Relaxed structures: Fm-3m YB12(111) on Fm-3m Na2Te(111)

1 cell of YB12(111) on 1 of Na2Te(111), with [1-10] along [10-1]; the film is strained by −3.5% and −3.5% in the plane and +0.4% along its normal. The learned potential PET-MAD placed the film on the substrate, for up to three pairs of terminations. DFT then relaxed up to 6 Å on each side of the interface, with the rest of the substrate held and the rest of the film rigid, and the same atoms of each slab alone.

The interface (36 B, 10 Na, 5 Te and 3 Y atoms), relaxed in r2SCAN+rVV10:
54
Lattice="5.1078 0 0 -2.5539 4.4234 0 0 0 46.08" pbc="T T F"
Na 2.556 1.477 6.775
Te 0.004 2.951 7.644
Na 0.007 0.006 8.745
Na -0.004 2.945 10.807
Te 0 0 11.855
Na 2.554 1.474 12.898
Na 0 0 14.983
Te 2.554 1.474 16.026
Na 0 2.949 17.068
Na 2.554 1.474 19.154
Te 0 2.949 20.196
Na 2.553 4.402 21.25
Na -0.006 2.875 23.399
Te 2.548 4.322 24.413
Na 2.546 1.418 25.592
B -1.696 3.679 27.576
B 1.728 3.654 27.573
B -0.824 2.217 27.85
B 0.84 2.239 27.842
B 1.647 0.703 28.02
B 3.489 0.711 28.025
B -0.881 3.584 29.228
B 0.908 3.595 29.228
B 2.56 0.623 29.442
Y 0.01 1.113 30.077
B -1.673 3.12 30.723
B 1.706 3.126 30.73
B 2.566 1.612 30.793
B 1.703 1.113 32.213
B 3.428 1.114 32.213
B -0.82 2.61 32.21
B 0.838 2.606 32.212
B -1.683 4.106 32.212
B 1.699 4.101 32.215
B 1.692 2.105 33.672
B 3.437 2.107 33.674
B 2.564 3.616 33.675
Y 0.01 4.083 34.382
B 0.011 0.131 35.084
B -0.86 1.64 35.083
B 0.881 1.639 35.079
B 1.735 1.134 36.531
B 3.388 1.134 36.533
B -0.86 2.628 36.541
B 0.872 2.629 36.537
B -1.686 4.06 36.541
B 1.699 4.06 36.535
B 4.266 0.644 37.986
B 0.861 0.651 37.989
B 0.008 2.121 37.994
Y 2.56 2.613 38.714
B 1.772 0.124 39.271
B 3.358 0.123 39.273
B 0.01 3.175 39.275

The strained slab of Fm-3m YB12(111) alone (36 B and 3 Y atoms), relaxed in r2SCAN+rVV10:
39
Lattice="5.1078 0 0 -2.5539 4.4234 0 0 0 25.6" pbc="T T F"
B 3.078 1.283 6.952
B -1.188 2.714 6.953
B 1.4 1.21 7.221
B -2.004 4.2 7.205
B 0.47 2.688 7.318
B 1.384 4.272 7.309
B 2.593 0.624 8.588
B -0.873 3.49 8.584
B 0.856 3.525 8.765
Y -0.011 1.08 9.438
B 2.584 1.533 10.087
B -1.663 3.04 10.084
B 1.701 3.037 10.142
B 1.705 1.046 11.567
B 3.43 1.047 11.567
B -0.818 2.543 11.565
B 0.839 2.539 11.567
B -1.682 4.039 11.567
B 1.7 4.034 11.569
B 1.694 2.038 13.027
B 3.439 2.04 13.029
B 2.566 3.549 13.03
Y 0.012 4.016 13.737
B 0.013 0.064 14.438
B -0.858 1.573 14.437
B 0.882 1.572 14.433
B 1.737 1.067 15.885
B 3.39 1.067 15.887
B -0.858 2.562 15.896
B 0.874 2.562 15.891
B -1.684 3.993 15.896
B 1.7 3.993 15.89
B 0.863 0.585 17.344
B 4.268 0.578 17.341
B 0.009 2.054 17.348
Y 2.562 2.546 18.069
B 1.773 0.057 18.625
B 3.36 0.056 18.627
B 0.012 3.108 18.63

The interface (36 B, 10 Na, 5 Te and 3 Y atoms), relaxed in r2SCAN+rVV10:
54
Lattice="5.1078 0 0 -2.5539 4.4234 0 0 0 46.08" pbc="T T F"
Na 2.556 1.477 6.988
Te 0.004 2.951 7.858
Na 0.007 0.006 8.958
Na -0.004 2.945 11.02
Te 0 0 12.069
Na 2.554 1.474 13.112
Na 0 0 15.197
Te 2.554 1.474 16.239
Na 0 2.949 17.282
Na 2.554 1.474 19.367
Te 0 2.949 20.41
Na 0.008 0.005 21.411
Na 0.05 2.985 23.548
Te 0.06 0.041 24.514
Na 2.609 1.522 25.515
B -0.754 2.581 27.503
B 0.819 2.593 27.451
B 0.031 3.952 27.514
Y 0.026 0.104 27.916
B 1.731 2.07 28.725
B 2.566 0.597 28.757
B 3.43 2.072 28.761
B 1.739 0.074 30.217
B 3.475 0.087 30.169
B -0.777 1.567 30.183
B 0.872 1.565 30.175
B -1.642 3.068 30.216
B 1.747 3.079 30.167
B 3.452 1.08 31.644
B 1.704 1.085 31.655
B 2.569 2.594 31.657
Y 0.022 3.058 32.373
B 0.893 0.615 33.079
B 4.258 0.611 33.082
B 2.578 3.527 33.083
B 1.747 0.111 34.54
B 3.404 0.106 34.542
B -0.843 1.601 34.544
B 0.883 1.606 34.542
B -1.667 3.037 34.542
B 1.716 3.037 34.542
B 0.032 1.12 36.02
B -1.653 4.045 36.016
B 1.714 4.037 35.971
Y 2.572 1.582 36.667
B 0.873 3.551 37.336
B 0.062 2.042 37.483
B -0.838 3.612 37.477
B 1.436 2.813 38.787
B 0.516 4.399 38.796
B 4.015 1.417 38.867
B 3.166 2.906 38.853
B 0.568 1.404 39.138
B -1.139 4.356 39.14

The strained slab of Fm-3m YB12(111) alone (36 B and 3 Y atoms), relaxed in r2SCAN+rVV10:
39
Lattice="5.1078 0 0 -2.5539 4.4234 0 0 0 25.6" pbc="T T F"
B 0.855 2.605 6.932
B -0.728 2.594 6.97
B 0.065 3.973 6.963
Y 0.057 0.12 7.469
B 2.6 0.603 8.233
B 1.757 2.079 8.219
B 3.464 2.083 8.244
B 1.762 0.093 9.698
B 3.496 0.102 9.663
B -0.755 1.586 9.683
B 0.896 1.584 9.678
B -1.621 3.084 9.7
B 1.769 3.09 9.664
B 1.735 1.091 11.149
B 3.481 1.089 11.141
B 2.602 2.605 11.149
Y 0.053 3.067 11.866
B 0.924 0.624 12.572
B 4.289 0.62 12.575
B 2.609 3.535 12.576
B 1.777 0.119 14.033
B 3.434 0.115 14.035
B -0.812 1.61 14.037
B 0.914 1.615 14.035
B -1.637 3.046 14.035
B 1.746 3.046 14.036
B 0.062 1.129 15.513
B 1.744 4.045 15.464
B -1.623 4.054 15.509
Y 2.603 1.591 16.16
B 0.904 3.56 16.828
B 0.093 2.05 16.976
B -0.808 3.621 16.971
B 1.467 2.822 18.279
B 3.196 2.915 18.346
B 0.547 4.408 18.289
B 4.046 1.426 18.36
B 0.599 1.413 18.631
B -1.108 4.365 18.633
